Relaxed structures from a DFT study of the Si vacancy at the Si core of the basal 30° Shockley partial in SiC (P63mc)

They can include metastable forms and reference structures, such as a clean host or a free molecule. Learned potentials proposed many of the starting structures, and made any amorphous part.

The defect in the perfect supercell (C448Si447, charge -3, net moment 1 μB), relaxed in r2SCAN:
895
Lattice="18.6574 -20.1532 -1.5388 18.6574 20.1532 1.5388 0 0 12.3107" pbc="T T T"
Si 17.782 -17.647 -0.002
C 17.767 -15.735 -0.002
Si 15.997 -15.121 -0.001
Si 21.322 -15.125 -0.001
C 15.991 -13.225 0
C 21.323 -13.226 -0.001
Si 14.217 -12.598 0
Si 19.546 -12.601 -0.001
Si 24.875 -12.599 0
C 14.215 -10.7 0
C 19.546 -10.7 0
C 24.877 -10.701 0
Si 10.66 -10.077 0
Si 15.992 -10.079 0
Si 21.323 -10.081 0
Si 26.654 -10.079 0.001
C 10.662 -8.19 0
C 15.992 -8.188 0
C 21.323 -8.189 0
C 26.653 -8.189 0.001
Si 7.103 -7.553 0
Si 12.436 -7.558 0
Si 17.769 -7.559 0
Si 23.1 -7.56 0.001
Si 28.433 -7.557 0.002
C 7.113 -5.665 -0.003
C 12.441 -5.663 -0.001
C 17.77 -5.663 0
C 23.099 -5.663 0.001
C 28.429 -5.663 0.003
Si 5.323 -5.028 0.009
Si 10.659 -5.039 -0.001
Si 15.992 -5.04 0
Si 21.323 -5.041 0.001
Si 26.656 -5.04 0.002
Si 31.992 -5.035 0.004
C 10.666 -3.151 -0.001
C 15.994 -3.151 0
C 21.322 -3.151 0.001
C 26.651 -3.151 0.002
C 5.359 -3.147 -0.024
C 31.978 -3.149 0.004
Si 3.529 -2.537 0.043
Si 8.88 -2.522 -0.002
Si 14.214 -2.52 0
Si 19.546 -2.52 0
Si 24.878 -2.52 0.001
Si 30.212 -2.52 0.003
C 3.558 -0.627 -0.005
C 8.886 -0.625 -0.002
C 14.216 -0.625 0
C 19.546 -0.626 0.001
C 24.875 -0.626 0.001
C 30.204 -0.624 0.001
C 35.533 -0.617 0
Si 0.027 -0.018 0.042
Si 5.313 -0.012 0
Si 10.656 -0.003 -0.001
Si 15.991 -0.002 0
Si 21.323 -0.001 0.001
Si 26.655 -0.002 0.001
Si 31.992 -0.005 0.003
C 18.566 16.942 1.386
Si 20.427 -17.651 1.526
C 15.103 -15.738 1.539
C 20.434 -15.737 1.538
Si 18.657 -15.125 1.538
C 13.326 -13.227 1.539
C 18.657 -13.225 1.538
C 23.989 -13.225 1.54
Si 16.882 -12.599 1.538
Si 22.21 -12.6 1.538
C 11.55 -10.702 1.539
C 16.88 -10.7 1.539
C 22.212 -10.7 1.539
Si 13.326 -10.078 1.539
Si 18.658 -10.08 1.538
Si 23.988 -10.08 1.539
C 7.997 -8.191 1.539
C 13.327 -8.189 1.539
C 18.658 -8.188 1.539
C 23.988 -8.189 1.54
C 29.319 -8.189 1.541
Si 9.769 -7.556 1.539
Si 15.103 -7.559 1.539
Si 20.434 -7.56 1.539
Si 25.766 -7.559 1.54
C 9.776 -5.664 1.538
C 15.105 -5.663 1.539
C 20.434 -5.663 1.539
C 25.764 -5.663 1.54
C 31.094 -5.663 1.542
Si 7.991 -5.037 1.538
Si 13.326 -5.04 1.539
Si 18.658 -5.04 1.539
Si 23.989 -5.04 1.54
Si 29.324 -5.038 1.541
C 8.002 -3.151 1.537
C 13.329 -3.151 1.538
C 18.658 -3.151 1.539
C 23.987 -3.151 1.54
C 29.315 -3.15 1.541
Si 6.204 -2.528 1.536
Si 11.548 -2.521 1.538
Si 16.88 -2.52 1.539
Si 22.212 -2.52 1.539
Si 27.544 -2.52 1.541
Si 32.885 -2.521 1.546
C 6.22 -0.626 1.536
C 11.551 -0.625 1.538
C 16.881 -0.626 1.539
C 22.21 -0.626 1.54
C 27.54 -0.625 1.54
C 32.869 -0.623 1.541
C 0.878 -0.486 1.522
Si 2.605 -0.042 1.53
Si 7.984 -0.007 1.537
Si 13.324 -0.002 1.538
Si 18.657 -0.001 1.539
Si 23.989 -0.001 1.54
Si 29.323 -0.003 1.541
Si 34.666 -0.011 1.546
C 2.683 1.902 1.536
C 7.997 1.887 1.538
C 13.328 1.887 1.539
C 18.658 1.886 1.54
C 23.988 1.886 1.54
C 29.318 1.888 1.54
C 34.648 1.89 1.539
Si 4.434 2.516 1.537
Si 9.768 2.515 1.538
Si 15.102 2.519 1.539
Si 20.434 2.519 1.54
Si 25.766 2.518 1.54
Si 31.101 2.515 1.54
C 4.45 4.422 1.537
C 9.774 4.413 1.539
C 15.104 4.412 1.54
C 20.434 4.412 1.54
C 25.765 4.412 1.54
C 31.095 4.414 1.539
Si 7.993 5.034 1.538
Si 13.326 5.037 1.54
Si 18.657 5.039 1.54
Si 23.989 5.038 1.54
Si 29.321 5.036 1.539
C 7.997 6.926 1.539
C 13.327 6.924 1.54
C 18.658 6.923 1.54
C 23.988 6.924 1.539
C 29.318 6.925 1.539
Si 11.55 7.557 1.54
Si 16.881 7.56 1.541
Si 22.211 7.56 1.54
Si 27.542 7.557 1.539
C 16.881 9.449 1.541
C 22.212 9.448 1.54
C 11.55 9.451 1.54
C 27.542 9.45 1.539
Si 13.329 10.079 1.541
Si 18.66 10.084 1.543
Si 23.987 10.078 1.538
C 13.327 11.963 1.541
C 18.659 11.961 1.543
C 23.991 11.955 1.536
Si 15.11 12.602 1.543
Si 20.438 12.611 1.545
C 15.102 14.489 1.543
C 20.439 14.485 1.541
C 18.646 -18.251 1.552
Si 18.67 15.126 1.562
Si 16.893 17.646 1.564
Si 3.51 -2.538 3.02
Si 17.773 -17.637 3.072
C 17.764 -15.73 3.082
Si 15.994 -15.118 3.078
Si 21.319 -15.124 3.073
C 15.99 -13.224 3.078
C 21.323 -13.226 3.077
Si 14.216 -12.597 3.077
Si 19.546 -12.6 3.076
Si 24.875 -12.598 3.078
C 14.215 -10.7 3.078
C 19.546 -10.7 3.077
C 24.877 -10.701 3.078
Si 10.66 -10.077 3.078
Si 15.992 -10.079 3.077
Si 21.323 -10.08 3.077
Si 26.654 -10.079 3.078
C 10.662 -8.19 3.078
C 15.992 -8.188 3.078
C 21.323 -8.188 3.078
C 26.653 -8.189 3.079
Si 7.103 -7.553 3.078
Si 12.436 -7.558 3.077
Si 17.769 -7.559 3.077
Si 23.1 -7.559 3.078
Si 28.433 -7.557 3.079
C 7.112 -5.665 3.079
C 12.441 -5.663 3.078
C 17.77 -5.663 3.078
C 23.099 -5.663 3.079
C 28.429 -5.663 3.08
Si 5.321 -5.028 3.067
Si 10.659 -5.039 3.077
Si 15.992 -5.04 3.078
Si 21.323 -5.041 3.078
Si 26.656 -5.04 3.079
Si 31.993 -5.035 3.081
C 10.665 -3.151 3.077
C 15.994 -3.151 3.078
C 21.322 -3.151 3.078
C 26.651 -3.151 3.079
C 5.348 -3.147 3.09
C 31.976 -3.15 3.082
Si 8.879 -2.522 3.076
Si 14.214 -2.52 3.077
Si 19.546 -2.52 3.078
Si 24.878 -2.52 3.079
Si 30.211 -2.52 3.081
C 3.551 -0.629 3.07
C 8.886 -0.625 3.076
C 14.216 -0.625 3.077
C 19.546 -0.626 3.078
C 24.875 -0.626 3.079
C 30.204 -0.624 3.08
C 35.532 -0.627 3.08
Si 5.307 -0.014 3.071
Si 10.656 -0.004 3.076
Si 15.991 -0.002 3.078
Si 21.323 -0.001 3.078
Si 26.655 -0.002 3.079
Si 31.991 -0.005 3.079
C 5.333 1.888 3.075
C 10.662 1.887 3.077
C 15.993 1.886 3.078
C 21.323 1.886 3.078
C 26.652 1.887 3.079
C 31.983 1.889 3.079
Si 7.099 2.512 3.076
Si 12.435 2.517 3.078
Si 17.768 2.519 3.078
Si 23.1 2.519 3.078
Si 28.433 2.517 3.079
Si 33.77 2.513 3.077
C 7.11 4.413 3.078
C 12.439 4.412 3.078
C 17.769 4.411 3.079
C 23.1 4.412 3.078
C 28.43 4.413 3.078
Si 5.329 5.034 3.076
Si 10.66 5.035 3.078
Si 15.992 5.038 3.079
Si 21.323 5.039 3.079
Si 26.655 5.037 3.078
Si 31.988 5.034 3.078
C 10.662 6.925 3.078
C 15.992 6.924 3.079
C 21.323 6.923 3.079
C 26.653 6.924 3.078
Si 8.884 7.555 3.078
Si 14.216 7.559 3.079
Si 19.546 7.561 3.079
Si 24.876 7.559 3.078
Si 30.208 7.556 3.078
C 14.215 9.45 3.079
C 19.547 9.448 3.08
C 24.877 9.448 3.078
C 8.885 9.451 3.078
Si 10.663 10.076 3.079
Si 15.995 10.081 3.08
Si 21.323 10.084 3.08
Si 26.651 10.078 3.078
C 15.992 11.961 3.081
C 21.326 11.959 3.08
Si 12.443 12.598 3.08
Si 17.774 12.609 3.085
Si 23.104 12.601 3.079
C 17.767 14.484 3.084
C 23.113 14.462 3.077
Si 16.007 15.126 3.083
Si 21.32 15.181 3.079
C 15.983 17.003 3.085
C 21.455 16.955 3.06
C 18.654 -18.264 4.615
Si 20.432 -17.645 4.609
C 15.101 -15.738 4.617
C 20.433 -15.739 4.615
Si 18.656 -15.12 4.615
C 13.326 -13.226 4.617
C 18.658 -13.223 4.617
C 23.988 -13.227 4.616
Si 16.882 -12.599 4.616
Si 22.21 -12.6 4.615
C 11.55 -10.701 4.617
C 16.881 -10.7 4.616
C 22.212 -10.701 4.616
Si 13.326 -10.078 4.616
Si 18.658 -10.08 4.616
Si 23.988 -10.08 4.617
C 7.997 -8.19 4.617
C 13.327 -8.189 4.616
C 18.658 -8.188 4.616
C 23.988 -8.189 4.617
C 29.318 -8.189 4.618
Si 9.77 -7.556 4.616
Si 15.103 -7.559 4.616
Si 20.434 -7.559 4.617
Si 25.766 -7.559 4.618
C 9.776 -5.664 4.617
C 15.105 -5.663 4.617
C 20.435 -5.663 4.617
C 25.764 -5.663 4.618
C 31.094 -5.663 4.62
Si 7.992 -5.036 4.614
Si 13.326 -5.04 4.616
Si 18.658 -5.04 4.617
Si 23.989 -5.04 4.617
Si 29.323 -5.038 4.619
C 13.33 -3.151 4.616
C 18.658 -3.151 4.617
C 23.986 -3.151 4.617
C 29.314 -3.15 4.62
C 8.007 -3.15 4.621
Si 6.215 -2.523 4.609
Si 11.548 -2.521 4.616
Si 16.881 -2.52 4.616
Si 22.212 -2.52 4.617
Si 27.543 -2.52 4.619
Si 32.873 -2.522 4.626
C 0.884 -0.628 4.608
C 6.221 -0.624 4.614
C 11.552 -0.625 4.615
C 16.881 -0.626 4.616
C 22.21 -0.626 4.617
C 27.539 -0.625 4.618
C 32.867 -0.623 4.62
Si 2.653 -0.022 4.595
Si 7.987 -0.005 4.614
Si 13.324 -0.002 4.616
Si 18.657 -0.001 4.617
Si 23.988 -0.001 4.617
Si 29.322 -0.003 4.618
Si 34.663 -0.011 4.606
C 2.663 1.885 4.612
C 7.998 1.887 4.615
C 13.328 1.887 4.616
C 18.658 1.886 4.617
C 23.987 1.886 4.617
C 29.317 1.888 4.618
C 34.646 1.89 4.619
Si 4.433 2.508 4.61
Si 9.768 2.516 4.616
Si 15.102 2.519 4.617
Si 20.434 2.519 4.617
Si 25.766 2.518 4.617
Si 31.1 2.515 4.617
C 4.442 4.413 4.614
C 9.774 4.413 4.617
C 15.104 4.412 4.617
C 20.434 4.411 4.617
C 25.765 4.412 4.617
C 31.094 4.414 4.617
Si 7.993 5.034 4.616
Si 13.326 5.037 4.617
Si 18.658 5.039 4.617
Si 23.989 5.038 4.617
Si 29.321 5.036 4.617
C 7.997 6.926 4.617
C 13.327 6.924 4.617
C 18.658 6.923 4.618
C 23.988 6.923 4.617
C 29.318 6.926 4.617
Si 11.55 7.557 4.617
Si 16.881 7.56 4.618
Si 22.211 7.56 4.618
Si 27.542 7.557 4.617
C 16.881 9.448 4.619
C 22.212 9.448 4.618
C 11.55 9.451 4.618
C 27.542 9.45 4.617
Si 13.329 10.079 4.618
Si 18.66 10.084 4.619
Si 23.987 10.078 4.619
C 13.326 11.963 4.619
C 18.658 11.959 4.622
C 23.991 11.955 4.62
Si 15.11 12.602 4.62
Si 20.433 12.618 4.615
C 15.103 14.49 4.62
C 20.433 14.489 4.614
Si 18.66 15.178 4.617
Si 16.93 17.617 4.62
Si 18.682 20.113 4.561
C 18.577 16.954 4.718
Si 5.322 -5.034 6.149
Si 3.539 -2.524 6.134
C 3.553 -0.625 6.15
Si 5.322 -0.009 6.149
Si 21.311 15.129 6.139
C 21.32 17.002 6.146
Si 19.518 17.616 6.09
Si 17.774 -17.642 6.151
C 17.767 -15.737 6.153
Si 15.993 -15.12 6.154
Si 21.319 -15.123 6.153
C 15.992 -13.225 6.155
C 21.323 -13.226 6.154
Si 14.216 -12.598 6.155
Si 19.547 -12.598 6.154
Si 24.875 -12.599 6.155
C 14.215 -10.701 6.155
C 19.547 -10.699 6.155
C 24.877 -10.701 6.155
Si 10.66 -10.077 6.155
Si 15.992 -10.079 6.155
Si 21.323 -10.08 6.155
Si 26.654 -10.079 6.156
C 10.663 -8.189 6.155
C 15.993 -8.188 6.155
C 21.323 -8.188 6.155
C 26.653 -8.189 6.156
Si 7.104 -7.554 6.155
Si 12.437 -7.558 6.155
Si 17.769 -7.559 6.155
Si 23.1 -7.559 6.156
Si 28.432 -7.557 6.157
C 7.109 -5.663 6.155
C 12.441 -5.663 6.155
C 17.77 -5.663 6.155
C 23.099 -5.663 6.156
C 28.428 -5.664 6.158
Si 10.66 -5.039 6.155
Si 15.992 -5.04 6.155
Si 21.323 -5.04 6.156
Si 26.655 -5.04 6.157
Si 31.989 -5.036 6.16
C 10.668 -3.15 6.156
C 15.994 -3.151 6.155
C 21.322 -3.151 6.156
C 26.65 -3.151 6.157
C 5.333 -3.149 6.153
C 31.968 -3.149 6.165
Si 8.884 -2.52 6.154
Si 14.216 -2.52 6.155
Si 19.546 -2.52 6.156
Si 24.877 -2.52 6.156
Si 30.206 -2.52 6.161
C 8.888 -0.624 6.154
C 14.217 -0.625 6.155
C 19.546 -0.626 6.156
C 24.874 -0.626 6.156
C 30.203 -0.624 6.158
C 35.536 -0.625 6.155
Si 10.658 -0.003 6.154
Si 15.991 -0.001 6.155
Si 21.323 -0.001 6.156
Si 26.654 -0.002 6.157
Si 31.989 -0.004 6.155
C 5.33 1.888 6.153
C 10.663 1.887 6.155
C 15.993 1.886 6.156
C 21.323 1.886 6.156
C 26.652 1.887 6.156
C 31.981 1.889 6.157
Si 7.101 2.513 6.153
Si 12.436 2.518 6.155
Si 17.769 2.519 6.156
Si 23.1 2.519 6.156
Si 28.433 2.517 6.156
Si 33.766 2.513 6.153
C 7.108 4.413 6.155
C 12.439 4.412 6.156
C 17.769 4.411 6.156
C 23.1 4.412 6.156
C 28.429 4.413 6.156
Si 5.326 5.031 6.153
Si 10.66 5.036 6.155
Si 15.992 5.038 6.156
Si 21.323 5.039 6.156
Si 26.654 5.037 6.156
Si 31.986 5.034 6.156
C 10.662 6.925 6.156
C 15.992 6.923 6.157
C 21.323 6.923 6.157
C 26.653 6.924 6.156
Si 8.884 7.555 6.155
Si 14.215 7.558 6.157
Si 19.546 7.561 6.157
Si 24.876 7.558 6.157
Si 30.208 7.556 6.156
C 14.214 9.448 6.157
C 19.547 9.448 6.158
C 24.878 9.448 6.157
C 8.885 9.451 6.156
Si 10.663 10.076 6.157
Si 15.993 10.079 6.157
Si 21.322 10.084 6.156
Si 26.651 10.078 6.156
C 15.988 11.956 6.159
C 21.323 11.962 6.156
Si 12.442 12.598 6.158
Si 17.769 12.601 6.163
Si 23.096 12.604 6.153
C 17.762 14.463 6.167
C 23.1 14.489 6.153
Si 16.005 15.126 6.16
C 15.96 17.007 6.168
C 18.654 -18.261 7.69
Si 20.432 -17.643 7.696
C 15.1 -15.738 7.692
C 20.433 -15.737 7.692
Si 18.655 -15.118 7.691
C 13.326 -13.226 7.694
C 18.658 -13.222 7.692
C 23.989 -13.227 7.693
Si 16.881 -12.598 7.694
Si 22.21 -12.6 7.694
C 11.55 -10.701 7.694
C 16.881 -10.699 7.694
C 22.212 -10.7 7.694
Si 13.326 -10.078 7.694
Si 18.658 -10.08 7.694
Si 23.988 -10.08 7.694
C 7.997 -8.189 7.694
C 13.328 -8.189 7.694
C 18.658 -8.188 7.694
C 23.988 -8.189 7.695
C 29.318 -8.19 7.696
Si 9.77 -7.556 7.694
Si 15.103 -7.559 7.694
Si 20.435 -7.559 7.694
Si 25.766 -7.559 7.695
C 9.775 -5.663 7.694
C 15.106 -5.663 7.694
C 20.435 -5.663 7.695
C 25.764 -5.663 7.696
C 31.092 -5.664 7.698
Si 7.991 -5.037 7.693
Si 13.327 -5.04 7.694
Si 18.658 -5.04 7.694
Si 23.989 -5.04 7.695
Si 29.321 -5.039 7.697
C 13.332 -3.151 7.693
C 18.658 -3.151 7.694
C 23.986 -3.151 7.695
C 29.309 -3.151 7.698
C 8.001 -3.15 7.692
Si 6.212 -2.521 7.689
Si 11.552 -2.52 7.693
Si 16.881 -2.52 7.694
Si 22.212 -2.52 7.695
Si 27.541 -2.52 7.697
Si 32.877 -2.522 7.697
C 0.887 -0.622 7.691
C 6.221 -0.624 7.691
C 11.553 -0.625 7.693
C 16.881 -0.626 7.694
C 22.21 -0.626 7.695
C 27.538 -0.625 7.696
C 32.871 -0.624 7.696
Si 2.663 -0.01 7.689
Si 7.99 -0.005 7.692
Si 13.325 -0.002 7.694
Si 18.657 -0.001 7.695
Si 23.988 -0.001 7.695
Si 29.32 -0.002 7.696
Si 34.659 -0.008 7.693
C 2.664 1.889 7.691
C 7.997 1.888 7.693
C 13.328 1.887 7.694
C 18.658 1.886 7.695
C 23.987 1.886 7.695
C 29.316 1.888 7.695
C 34.647 1.889 7.694
Si 4.437 2.511 7.692
Si 9.769 2.516 7.693
Si 15.103 2.519 7.694
Si 20.434 2.519 7.695
Si 25.766 2.518 7.695
Si 31.098 2.516 7.694
C 4.442 4.414 7.693
C 9.773 4.413 7.694
C 15.104 4.412 7.695
C 20.434 4.411 7.695
C 25.764 4.412 7.695
C 31.093 4.414 7.694
Si 7.993 5.034 7.694
Si 13.326 5.037 7.695
Si 18.658 5.039 7.695
Si 23.988 5.038 7.695
Si 29.32 5.036 7.695
C 7.996 6.926 7.694
C 13.327 6.924 7.696
C 18.658 6.923 7.696
C 23.988 6.924 7.695
C 29.318 6.926 7.694
Si 11.55 7.557 7.695
Si 16.881 7.559 7.696
Si 22.211 7.56 7.695
Si 27.542 7.558 7.695
C 16.881 9.448 7.697
C 22.212 9.45 7.695
C 11.55 9.451 7.696
C 27.542 9.451 7.695
Si 13.329 10.078 7.696
Si 18.66 10.08 7.697
Si 23.987 10.081 7.694
C 13.326 11.963 7.697
C 18.66 11.955 7.7
C 23.989 11.963 7.694
Si 15.108 12.601 7.696
Si 20.434 12.605 7.693
C 15.099 14.489 7.7
C 20.434 14.49 7.693
Si 18.653 15.126 7.687
C 18.662 17.007 7.709
Si 16.887 17.626 7.687
Si 18.665 20.139 7.675
Si 17.771 -17.63 9.231
C 17.763 -15.726 9.224
Si 15.993 -15.117 9.23
Si 21.319 -15.123 9.234
C 15.99 -13.223 9.232
C 21.323 -13.225 9.232
Si 14.216 -12.597 9.233
Si 19.546 -12.6 9.233
Si 24.875 -12.598 9.232
C 14.215 -10.7 9.233
C 19.546 -10.7 9.233
C 24.877 -10.701 9.233
Si 10.66 -10.077 9.233
Si 15.992 -10.079 9.233
Si 21.323 -10.08 9.233
Si 26.654 -10.079 9.233
C 10.663 -8.189 9.232
C 15.993 -8.188 9.233
C 21.323 -8.188 9.233
C 26.653 -8.189 9.234
Si 7.105 -7.554 9.233
Si 12.437 -7.558 9.233
Si 17.769 -7.559 9.233
Si 23.1 -7.559 9.234
Si 28.432 -7.557 9.235
C 7.11 -5.663 9.232
C 12.441 -5.663 9.232
C 17.77 -5.663 9.233
C 23.099 -5.663 9.234
C 28.428 -5.664 9.236
Si 5.324 -5.034 9.235
Si 10.66 -5.038 9.232
Si 15.992 -5.04 9.233
Si 21.323 -5.04 9.234
Si 26.655 -5.04 9.235
Si 31.989 -5.037 9.237
C 10.669 -3.151 9.229
C 15.994 -3.151 9.233
C 21.322 -3.151 9.234
C 26.649 -3.151 9.236
C 5.337 -3.149 9.228
C 31.975 -3.15 9.235
Si 3.549 -2.522 9.237
Si 8.886 -2.52 9.229
Si 14.215 -2.52 9.233
Si 19.546 -2.52 9.233
Si 24.877 -2.52 9.235
Si 30.208 -2.52 9.235
C 3.555 -0.623 9.23
C 8.888 -0.624 9.23
C 14.217 -0.625 9.233
C 19.546 -0.626 9.233
C 24.874 -0.626 9.234
C 30.204 -0.624 9.234
C 35.537 -0.623 9.235
Si 0.008 -0.007 9.239
Si 5.325 -0.007 9.232
Si 10.658 -0.003 9.232
Si 15.991 -0.001 9.233
Si 21.323 -0.001 9.234
Si 26.654 -0.002 9.235
Si 31.989 -0.004 9.235
C 5.331 1.889 9.231
C 10.663 1.888 9.232
C 15.993 1.886 9.233
C 21.323 1.886 9.234
C 26.652 1.887 9.234
C 31.981 1.889 9.232
Si 7.102 2.514 9.232
Si 12.436 2.518 9.233
Si 17.769 2.519 9.234
Si 23.1 2.519 9.234
Si 28.432 2.517 9.234
Si 33.765 2.514 9.233
C 7.108 4.414 9.232
C 12.439 4.412 9.233
C 17.769 4.412 9.234
C 23.1 4.411 9.234
C 28.429 4.413 9.234
Si 5.327 5.032 9.233
Si 10.66 5.036 9.233
Si 15.992 5.038 9.234
Si 21.323 5.039 9.234
Si 26.654 5.037 9.234
Si 31.986 5.035 9.233
C 10.662 6.925 9.233
C 15.992 6.924 9.235
C 21.323 6.923 9.234
C 26.653 6.925 9.233
Si 8.884 7.555 9.233
Si 14.216 7.559 9.234
Si 19.547 7.559 9.235
Si 24.876 7.559 9.234
Si 30.208 7.556 9.233
C 19.547 9.446 9.236
C 8.885 9.451 9.234
C 14.215 9.45 9.235
C 24.877 9.45 9.234
Si 10.662 10.076 9.234
Si 15.995 10.08 9.235
Si 21.323 10.082 9.234
Si 26.652 10.078 9.233
C 15.993 11.962 9.236
C 21.323 11.963 9.234
Si 12.441 12.598 9.236
Si 17.774 12.603 9.235
Si 23.097 12.602 9.233
C 17.77 14.489 9.239
C 23.101 14.491 9.232
Si 15.998 15.118 9.236
Si 21.316 15.122 9.23
C 15.99 17.004 9.239
C 21.327 17.006 9.23
Si 19.542 17.631 9.23
C 18.643 -18.241 10.748
Si 20.428 -17.648 10.779
C 15.103 -15.737 10.77
C 20.434 -15.736 10.769
Si 18.656 -15.124 10.769
C 13.326 -13.226 10.772
C 18.657 -13.225 10.77
C 23.989 -13.224 10.77
Si 16.882 -12.599 10.772
Si 22.21 -12.6 10.771
C 11.55 -10.701 10.772
C 16.88 -10.7 10.772
C 22.212 -10.7 10.771
Si 13.326 -10.078 10.772
Si 18.658 -10.08 10.772
Si 23.988 -10.08 10.772
C 7.998 -8.19 10.771
C 13.327 -8.189 10.772
C 18.658 -8.188 10.772
C 23.988 -8.189 10.772
C 29.319 -8.189 10.774
Si 9.771 -7.556 10.771
Si 15.103 -7.559 10.772
Si 20.434 -7.56 10.772
Si 25.766 -7.559 10.773
C 9.777 -5.664 10.77
C 15.105 -5.663 10.772
C 20.435 -5.663 10.772
C 25.764 -5.664 10.774
C 31.094 -5.663 10.775
Si 7.993 -5.036 10.772
Si 13.326 -5.04 10.771
Si 18.658 -5.04 10.772
Si 23.989 -5.04 10.773
Si 29.322 -5.038 10.775
C 13.33 -3.151 10.771
C 18.658 -3.151 10.772
C 23.986 -3.151 10.773
C 29.314 -3.15 10.775
C 8.012 -3.15 10.762
Si 6.223 -2.522 10.77
Si 11.549 -2.521 10.771
Si 16.881 -2.52 10.772
Si 22.211 -2.52 10.773
Si 27.543 -2.52 10.774
Si 32.875 -2.52 10.774
C 0.89 -0.616 10.769
C 6.224 -0.623 10.768
C 11.552 -0.625 10.771
C 16.881 -0.626 10.772
C 22.21 -0.626 10.773
C 27.539 -0.625 10.773
C 32.869 -0.622 10.772
Si 2.663 -0.013 10.784
Si 7.989 -0.005 10.77
Si 13.324 -0.002 10.771
Si 18.657 -0.001 10.772
Si 23.988 -0.001 10.773
Si 29.322 -0.003 10.774
Si 34.661 -0.005 10.78
C 2.665 1.889 10.77
C 7.999 1.888 10.77
C 13.328 1.887 10.772
C 18.658 1.886 10.773
C 23.987 1.886 10.773
C 29.317 1.888 10.773
C 34.645 1.892 10.768
Si 4.436 2.511 10.774
Si 9.769 2.516 10.771
Si 15.102 2.519 10.772
Si 20.434 2.519 10.773
Si 25.766 2.518 10.773
Si 31.1 2.516 10.773
C 4.443 4.415 10.771
C 9.774 4.413 10.771
C 15.104 4.412 10.773
C 20.434 4.411 10.773
C 25.764 4.412 10.773
C 31.094 4.414 10.772
Si 7.994 5.034 10.772
Si 13.326 5.037 10.772
Si 18.657 5.039 10.773
Si 23.988 5.038 10.773
Si 29.321 5.036 10.772
C 7.997 6.926 10.771
C 13.327 6.924 10.773
C 18.658 6.923 10.774
C 23.988 6.924 10.772
C 29.318 6.926 10.772
Si 11.55 7.557 10.773
Si 16.881 7.56 10.773
Si 22.211 7.56 10.773
Si 27.542 7.558 10.772
C 16.881 9.449 10.774
C 22.212 9.45 10.773
C 11.55 9.451 10.773
C 27.542 9.451 10.772
Si 13.329 10.078 10.774
Si 18.66 10.08 10.774
Si 23.987 10.081 10.773
C 13.327 11.963 10.774
C 18.659 11.959 10.774
C 23.989 11.964 10.772
Si 15.109 12.601 10.776
Si 20.435 12.604 10.775
C 15.102 14.49 10.777
C 20.436 14.49 10.773
Si 18.658 15.125 10.781
C 18.664 17.009 10.773
Si 16.889 17.631 10.782
C 5.334 1.889 12.309
C 10.662 1.887 12.31
C 15.993 1.886 12.311
C 21.323 1.886 12.311
C 26.652 1.887 12.312
C 31.983 1.889 12.311
Si 7.101 2.513 12.31
Si 12.435 2.517 12.311
Si 17.768 2.519 12.311
Si 23.1 2.519 12.312
Si 28.433 2.517 12.312
Si 33.77 2.513 12.312
C 7.11 4.414 12.309
C 12.439 4.412 12.311
C 17.769 4.411 12.312
C 23.099 4.412 12.311
C 28.43 4.413 12.311
Si 5.329 5.034 12.311
Si 10.66 5.036 12.311
Si 15.992 5.038 12.312
Si 21.323 5.039 12.312
Si 26.655 5.037 12.311
Si 31.988 5.034 12.311
C 10.662 6.925 12.311
C 15.992 6.924 12.312
C 21.323 6.923 12.312
C 26.654 6.924 12.311
Si 8.884 7.555 12.311
Si 14.216 7.558 12.312
Si 19.546 7.561 12.312
Si 24.877 7.558 12.311
Si 30.208 7.556 12.311
C 14.215 9.449 12.312
C 19.547 9.449 12.313
C 24.878 9.448 12.31
C 8.885 9.451 12.311
Si 10.663 10.076 12.312
Si 15.994 10.079 12.313
Si 21.323 10.083 12.313
Si 26.652 10.078 12.311
C 15.991 11.959 12.314
C 21.324 11.961 12.312
Si 12.442 12.598 12.314
Si 17.773 12.6 12.314
Si 23.098 12.603 12.314
C 17.768 14.477 12.312
C 23.102 14.49 12.311
Si 16.002 15.123 12.318
Si 21.317 15.127 12.322
C 15.978 17.007 12.314
C 21.333 17.004 12.308
Si 19.561 17.647 12.336
